Relaxed structures: Im-3m W(110) on Fm-3m K2PdCl6(111)

11 cells of W(110) on 2 of K2PdCl6(111), with [3-3-1] along [10-1]; the film is strained by +4.9% and −1.6% in the plane and −1.1% along its normal. The learned potential PET-MAD placed the film on the substrate, for up to three pairs of terminations. DFT then relaxed up to 6 Å on each side of the interface, with the rest of the substrate held and the rest of the film rigid, and the same atoms of each slab alone.

The interface (Cl48K16Pd8W66), relaxed in r2SCAN+rVV10:
138
Lattice="6.8025 0 0 0 11.7823 0 0 0 48" pbc="T T F"
Cl 1.654 0.953 7.352
Cl 5.155 0.95 7.355
Cl 3.404 3.986 7.352
Cl 1.754 6.841 7.355
Cl 5.055 6.844 7.352
Cl 0.003 9.877 7.352
K 0.006 3.923 7.558
K 3.407 9.814 7.558
Pd 3.408 5.889 8.678
Pd 0.006 11.78 8.678
Cl 0.003 1.878 10.048
Cl 1.779 4.946 10.046
Cl 5.037 4.949 10.049
Cl 3.404 7.77 10.048
Cl 1.635 10.84 10.049
Cl 5.18 10.837 10.046
K 3.406 1.963 10.131
K 0.005 7.855 10.131
K 0 0 12.913
K 3.401 5.891 12.913
Cl 3.401 0.068 12.961
Cl 1.76 2.912 12.961
Cl 5.043 2.912 12.961
Cl 0 5.959 12.961
Cl 1.642 8.803 12.961
Cl 5.161 8.803 12.961
Pd 3.401 1.964 14.301
Pd 0 7.855 14.301
Cl 1.76 1.016 15.642
Cl 5.043 1.016 15.642
Cl 3.401 3.859 15.642
Cl 1.642 6.907 15.642
Cl 5.161 6.907 15.642
Cl 0 9.75 15.642
K 0 3.927 15.69
K 3.401 9.819 15.69
Cl 0 2.032 18.515
K 3.401 1.964 18.467
Cl 1.642 4.875 18.515
Cl 5.161 4.875 18.515
K 0 7.855 18.467
Cl 3.401 7.923 18.515
Cl 1.76 10.766 18.515
Cl 5.043 10.766 18.515
Pd 0 3.927 19.856
Pd 3.401 9.819 19.856
K 0 0 21.244
Cl 1.642 2.98 21.196
Cl 5.161 2.98 21.196
Cl 0 5.823 21.196
K 3.401 5.891 21.244
Cl 1.76 8.871 21.196
Cl 5.043 8.871 21.196
Cl 3.401 11.714 21.196
K 0.158 3.772 23.727
K 3.299 9.999 23.74
Cl 1.829 1.148 24.003
Cl 1.432 6.532 24.047
Cl 5.231 0.781 24.43
Cl 0.169 9.905 24.361
Cl 3.959 4.138 24.488
Cl 4.663 7.327 24.637
Pd 0.109 11.758 25.78
Pd 3.311 5.918 25.86
K 0.203 7.71 26.335
K 3.298 1.881 26.354
Cl 1.96 4.513 27.239
Cl 1.764 10.844 27.232
Cl 6.39 1.613 27.569
Cl 3.178 7.597 27.619
Cl 5.415 5.03 27.867
Cl 5.226 10.157 27.874
W 5.621 0.231 29.659
W 2.461 4.418 29.665
W 4.365 6.617 29.705
W 1.357 10.891 29.697
W 3.154 1.275 29.828
W 0.71 2.271 29.767
W 4.91 3.363 29.79
W 0.081 5.581 29.771
W 1.845 7.643 29.755
W 6.307 8.807 29.772
W 3.74 9.856 29.83
W 0.962 0.711 31.899
W 5.317 1.786 31.921
W 2.827 2.847 31.924
W 0.371 3.941 31.887
W 4.675 4.989 31.874
W 2.227 6.069 31.892
W 6.539 7.131 31.896
W 4.073 8.212 31.891
W 1.596 9.276 31.915
W 5.95 10.36 31.899
W 3.466 11.424 31.908
W 5.621 0.179 34.11
W 3.139 1.252 34.116
W 0.674 2.322 34.114
W 5.001 3.396 34.101
W 2.525 4.465 34.111
W 0.049 5.533 34.096
W 4.38 6.598 34.106
W 1.908 7.673 34.1
W 6.238 8.749 34.109
W 3.769 9.82 34.106
W 1.294 10.89 34.11
W 0.981 0.712 36.318
W 5.309 1.783 36.318
W 2.836 2.854 36.318
W 0.362 3.925 36.318
W 4.691 4.996 36.318
W 2.217 6.067 36.318
W 6.546 7.138 36.318
W 4.073 8.21 36.318
W 1.599 9.281 36.318
W 5.928 10.352 36.318
W 3.454 11.423 36.318
W 5.62 0.174 38.523
W 3.146 1.245 38.523
W 0.672 2.316 38.523
W 5.001 3.388 38.523
W 2.528 4.459 38.523
W 0.054 5.53 38.523
W 4.383 6.601 38.523
W 1.909 7.672 38.523
W 6.238 8.743 38.523
W 3.764 9.814 38.523
W 1.291 10.885 38.523
W 0.979 0.709 40.642
W 5.308 1.78 40.642
W 2.834 2.851 40.642
W 0.361 3.922 40.642
W 4.689 4.993 40.642
W 2.216 6.065 40.642
W 6.545 7.136 40.642
W 4.071 8.207 40.642
W 1.597 9.278 40.642
W 5.926 10.349 40.642
W 3.453 11.42 40.642

The strained slab of Im-3m W(110) alone (W66), relaxed in r2SCAN+rVV10:
66
Lattice="6.8025 0 0 0 11.7823 0 0 0 24" pbc="T T F"
W 5.616 0.19 6.558
W 3.144 1.262 6.557
W 0.67 2.333 6.558
W 4.998 3.403 6.558
W 2.525 4.475 6.558
W 0.051 5.546 6.558
W 4.38 6.617 6.558
W 1.906 7.688 6.558
W 6.235 8.759 6.558
W 3.762 9.831 6.558
W 1.288 10.902 6.558
W 0.978 0.727 8.684
W 5.307 1.798 8.684
W 2.833 2.869 8.685
W 0.36 3.94 8.684
W 4.689 5.011 8.684
W 2.215 6.082 8.685
W 6.544 7.154 8.684
W 4.07 8.225 8.685
W 1.597 9.296 8.684
W 5.925 10.367 8.685
W 3.452 11.438 8.685
W 5.616 0.192 10.894
W 3.143 1.263 10.894
W 0.669 2.334 10.894
W 4.998 3.405 10.894
W 2.524 4.476 10.894
W 0.051 5.547 10.894
W 4.379 6.618 10.894
W 1.906 7.689 10.894
W 6.235 8.761 10.894
W 3.761 9.832 10.894
W 1.287 10.903 10.894
W 0.978 0.728 13.106
W 5.307 1.799 13.106
W 2.833 2.87 13.106
W 0.36 3.941 13.106
W 4.689 5.012 13.106
W 2.215 6.083 13.106
W 6.544 7.154 13.106
W 4.07 8.226 13.106
W 1.597 9.297 13.106
W 5.925 10.368 13.106
W 3.452 11.439 13.106
W 5.617 0.19 15.311
W 3.144 1.261 15.311
W 0.67 2.333 15.311
W 4.999 3.404 15.311
W 2.525 4.475 15.311
W 0.052 5.546 15.311
W 4.38 6.617 15.311
W 1.907 7.688 15.311
W 6.236 8.759 15.311
W 3.762 9.83 15.311
W 1.288 10.901 15.311
W 0.977 0.725 17.43
W 5.305 1.796 17.43
W 2.832 2.867 17.43
W 0.358 3.938 17.43
W 4.687 5.01 17.43
W 2.213 6.081 17.43
W 6.542 7.152 17.43
W 4.069 8.223 17.43
W 1.595 9.294 17.43
W 5.924 10.365 17.43
W 3.45 11.436 17.43
